Relaxed structures from a DFT study of the Frank partial of interstitial type in BAs (F-43m)

They can include metastable forms and reference structures, such as a clean host or a free molecule. Learned potentials proposed many of the starting structures, and made any amorphous part.

A clean dipole's atoms and cell (156 As and 156 B atoms), relaxed in r2SCAN:
312
Lattice="17.6638 -17.9441 -0.2111 17.8959 17.9441 -0.2174 0 0 6.7669" pbc="T T T"
B 24.391 -8.388 -0.274
As 24.412 -6.291 -0.261
B 26.402 -5.787 -0.284
As 26.454 -3.666 -0.256
B 26.563 3.567 -0.289
As 26.527 5.74 -0.292
B 28.434 6.771 -0.34
B 24.499 9.048 -0.279
As 24.503 11.117 -0.275
B 18.326 -16.22 -0.168
As 18.372 -14.155 -0.182
B 14.513 -13.488 -0.173
B 20.319 -13.503 -0.185
As 14.492 -11.452 -0.165
As 20.36 -11.471 -0.199
B 22.357 -10.938 -0.22
B 16.443 -10.723 -0.181
As 22.386 -8.88 -0.232
As 16.45 -8.662 -0.184
B 18.434 -7.99 -0.201
As 18.458 -5.915 -0.204
B 20.469 -5.29 -0.217
As 20.512 -3.189 -0.205
B 22.536 -2.563 -0.203
B 18.533 0.343 -0.204
As 18.578 2.443 -0.208
As 24.657 2.513 -0.213
B 20.59 3.138 -0.21
As 20.597 5.242 -0.221
B 22.571 6.019 -0.239
As 22.571 8.125 -0.248
B 18.596 8.667 -0.221
As 18.595 10.726 -0.224
B 20.54 11.438 -0.238
As 20.51 13.479 -0.231
As 10.544 -9.098 -0.12
B 8.537 -5.821 -0.099
As 8.493 -3.697 -0.081
As 22.574 -0.411 -0.127
As 10.662 8.438 -0.128
B 4.523 -3.723 -0.019
As 4.43 -1.704 0.034
B 2.528 -1.028 0.016
B 24.619 0.274 -0.045
As 6.558 3.427 0.014
As 2.527 1.009 0.081
B 6.219 1.435 0.21
As 7.809 0.148 0.349
B 29.722 -0.954 1.078
As 31.58 -1.681 1.187
B 9.591 0.745 1.244
As 29.435 -4.159 1.267
B 31.45 -3.708 1.261
As 29.786 0.991 1.291
B 33.427 1.729 1.252
B 29.469 4.214 1.35
As 25.362 -9.19 1.4
As 27.372 -6.609 1.382
B 23.464 -5.474 1.447
As 13.557 -0.282 1.437
As 23.591 5.366 1.442
B 25.496 6.361 1.389
As 25.51 8.452 1.387
B 23.468 11.631 1.43
As 17.402 -16.914 1.491
As 15.495 -14.156 1.508
As 21.257 -14.222 1.509
B 17.418 -13.449 1.505
As 23.322 -11.699 1.464
As 17.428 -11.402 1.506
B 13.483 -10.841 1.537
B 19.395 -10.755 1.493
As 13.479 -8.767 1.535
As 19.419 -8.698 1.486
B 21.421 -8.118 1.466
B 15.447 -7.997 1.512
As 21.452 -6.032 1.468
As 15.456 -5.91 1.505
B 11.457 -5.397 1.525
B 17.456 -5.217 1.49
As 23.519 -3.336 1.475
As 11.447 -3.217 1.496
As 17.483 -3.127 1.486
B 25.549 -2.784 1.497
B 19.504 -2.468 1.485
B 13.456 -2.421 1.488
As 19.531 -0.363 1.49
B 21.527 0.314 1.515
B 15.55 0.387 1.467
As 21.603 2.442 1.479
As 15.564 2.495 1.485
As 9.567 2.875 1.511
B 17.577 3.146 1.485
B 23.609 3.205 1.467
As 27.567 3.218 1.484
B 11.575 3.423 1.506
As 17.597 5.233 1.486
As 11.613 5.538 1.532
B 19.591 5.915 1.474
B 13.616 6.082 1.509
As 19.594 7.995 1.468
As 13.637 8.159 1.513
B 15.635 8.721 1.492
B 21.556 8.743 1.45
As 15.652 10.772 1.485
As 21.542 10.806 1.451
B 17.616 11.41 1.47
B 11.727 11.746 1.51
As 17.619 13.456 1.468
B 19.54 14.151 1.465
As 19.491 16.216 1.467
B 17.625 16.926 1.454
As 11.543 -11.699 1.57
B 9.539 -8.515 1.567
As 9.554 -6.429 1.562
B 7.396 -3.392 1.646
B 7.679 6.666 1.599
B 9.692 9.244 1.579
As 5.522 -4.295 1.666
B 5.609 4.211 1.703
B 5.207 -1.02 1.782
As 25.562 -0.557 1.758
B 3.421 1.697 1.8
As 5.272 0.959 1.897
As 7.132 -1.46 2.088
B 28.001 1.351 2.141
As 28.822 -1.444 2.809
B 32.525 -1.011 2.899
B 27.359 -0.007 2.888
B 30.766 1.684 2.932
B 28.497 -3.425 2.986
As 10.539 -0.213 2.968
As 32.604 1.018 2.953
As 30.545 3.686 3.001
B 28.415 6.807 3.046
B 24.391 -8.391 3.109
As 24.414 -6.294 3.124
B 26.407 -5.794 3.101
As 26.46 -3.679 3.139
B 12.547 0.444 3.082
B 26.469 3.799 3.104
As 26.473 5.848 3.096
B 22.58 6.008 3.144
As 22.576 8.113 3.134
B 24.512 9.01 3.104
As 24.51 11.08 3.103
B 20.531 11.432 3.146
As 16.73 16.221 3.14
B 18.273 -16.213 3.207
As 18.358 -14.151 3.199
B 14.54 -13.48 3.21
B 20.312 -13.502 3.195
As 20.356 -11.471 3.183
As 14.505 -11.448 3.218
B 22.356 -10.943 3.161
B 16.45 -10.721 3.203
As 22.386 -8.883 3.15
As 16.453 -8.661 3.199
B 12.465 -8.14 3.23
B 18.435 -7.99 3.182
As 12.469 -6.026 3.22
As 18.457 -5.917 3.178
B 20.464 -5.293 3.165
B 14.447 -5.234 3.199
As 20.503 -3.195 3.173
As 14.459 -3.123 3.184
B 10.408 -2.6 3.183
B 22.516 -2.567 3.173
B 16.481 -2.423 3.18
As 22.487 -0.413 3.217
As 16.541 -0.322 3.168
B 18.552 0.344 3.186
As 18.585 2.443 3.177
As 24.616 2.55 3.173
As 12.551 2.613 3.173
B 20.599 3.136 3.175
B 14.563 3.225 3.176
B 8.619 3.752 3.244
As 20.603 5.239 3.162
As 14.593 5.326 3.193
B 16.597 5.936 3.18
B 10.654 6.352 3.238
As 16.613 8.008 3.179
B 18.591 8.665 3.163
B 12.67 8.926 3.209
As 18.589 10.723 3.161
As 12.69 10.983 3.199
B 14.691 11.492 3.177
As 14.728 13.521 3.162
As 20.492 13.469 3.156
B 16.677 14.158 3.16
As 10.532 -9.067 3.266
B 8.562 -5.925 3.277
As 8.545 -3.871 3.269
B 24.438 0.231 3.299
As 8.657 5.858 3.266
As 10.665 8.444 3.254
B 4.489 -3.719 3.362
As 4.261 -1.703 3.402
B 2.416 -1.018 3.397
As 2.47 1.016 3.448
As 6.565 3.477 3.409
B 6.307 1.494 3.613
B 27.89 1.272 4.106
As 7.035 -1.519 4.537
B 29.853 -0.976 4.508
As 29.84 0.986 4.549
B 31.465 -3.718 4.649
As 31.658 -1.698 4.602
As 7.94 0.615 4.608
As 29.452 -4.179 4.667
B 9.879 0.733 4.654
B 33.425 1.727 4.678
As 27.567 3.202 4.694
B 29.47 4.203 4.691
As 25.362 -9.191 4.785
B 21.414 -8.126 4.849
As 27.376 -6.611 4.769
B 23.443 -5.494 4.828
As 13.524 -0.286 4.809
B 27.202 -0.073 4.77
B 15.53 0.385 4.841
As 23.591 5.368 4.841
B 25.494 6.365 4.814
As 19.595 7.996 4.85
As 25.508 8.454 4.806
B 21.56 8.745 4.83
As 21.546 10.812 4.829
B 23.48 11.638 4.801
As 17.405 -16.915 4.911
As 15.494 -14.156 4.901
As 21.25 -14.22 4.887
B 17.418 -13.451 4.897
As 11.542 -11.705 4.932
As 23.318 -11.696 4.852
As 17.427 -11.405 4.893
B 13.483 -10.843 4.913
B 19.393 -10.758 4.879
As 13.479 -8.769 4.914
As 19.416 -8.703 4.87
B 15.448 -7.997 4.894
As 21.441 -6.046 4.85
As 15.458 -5.91 4.887
B 11.452 -5.394 4.918
B 17.459 -5.216 4.874
As 23.481 -3.375 4.852
As 11.434 -3.214 4.889
As 17.488 -3.126 4.872
B 25.473 -2.82 4.862
B 19.513 -2.466 4.872
B 13.446 -2.422 4.872
As 19.55 -0.362 4.893
B 21.559 0.317 4.922
As 21.609 2.444 4.874
As 15.555 2.494 4.866
As 9.638 2.938 4.89
B 17.572 3.145 4.867
B 23.608 3.209 4.866
B 11.627 3.456 4.885
As 17.595 5.233 4.867
As 11.631 5.56 4.916
B 19.591 5.916 4.855
B 13.628 6.095 4.892
As 13.642 8.169 4.895
B 15.637 8.728 4.875
As 15.651 10.778 4.869
B 17.615 11.413 4.856
B 11.734 11.734 4.902
As 17.616 13.46 4.856
B 19.537 14.152 4.855
As 19.485 16.218 4.882
B 17.611 16.924 4.862
B 9.536 -8.51 4.979
As 9.55 -6.423 4.98
As 5.53 -4.281 5.032
B 7.459 -3.415 4.964
As 25.344 -0.623 4.991
B 7.677 6.663 4.984
B 9.692 9.242 4.964
B 5.183 -1.011 5.063
B 3.374 1.699 5.147
B 5.603 4.217 5.097
As 5.202 0.967 5.236
As 28.64 -1.347 6.076
B 28.485 -3.376 6.325
B 32.521 -1.001 6.302
As 32.482 1.028 6.342
B 30.561 1.695 6.326
As 10.627 -0.167 6.422
As 30.488 3.699 6.389
As 16.527 -0.323 6.544
B 12.599 0.462 6.504
B 16.668 14.162 6.549
As 16.714 16.229 6.543
B 12.47 -8.15 6.612
As 12.474 -6.034 6.601
B 14.448 -5.237 6.58
As 14.458 -3.126 6.564
B 10.416 -2.544 6.578
B 16.478 -2.424 6.561
As 12.561 2.623 6.568
B 14.569 3.233 6.566
B 8.613 3.735 6.634
As 14.598 5.331 6.578
B 16.601 5.939 6.564
B 10.649 6.345 6.623
As 16.616 8.011 6.562
B 12.668 8.919 6.596
As 12.691 10.975 6.588
B 14.69 11.487 6.565
As 14.725 13.515 6.553
As 8.65 5.845 6.65
